Relaxed structures: Cu4Al with Ag on 6 of 16 Cu sites and Bi on 1 of 4 Al sites

The cell and atoms relaxed within their starting symmetry. The learned potential PET-MAD chose the sites of any additives.

The crystal (Ag6Al3BiCu10), relaxed in r2SCAN:
{"group": "R3", "cell": {"a": 9.287, "c": 11.766}, "sites": [["Ag", "9b", 0.0525, 0.2018, 0.4954], ["Ag", "9b", 0.1767, 0.4465, 0.9297], ["Al", "9b", 0.1203, 0.7428, 0.3144], ["Bi", "3a", 0, 0, 0.0417], ["Cu", "3a", 0, 0, 0.6898], ["Cu", "9b", 0.0229, 0.4407, 0.3812], ["Cu", "9b", 0.0374, 0.5916, 0.7798], ["Cu", "9b", 0.1666, 0.6749, 0.5223]]}
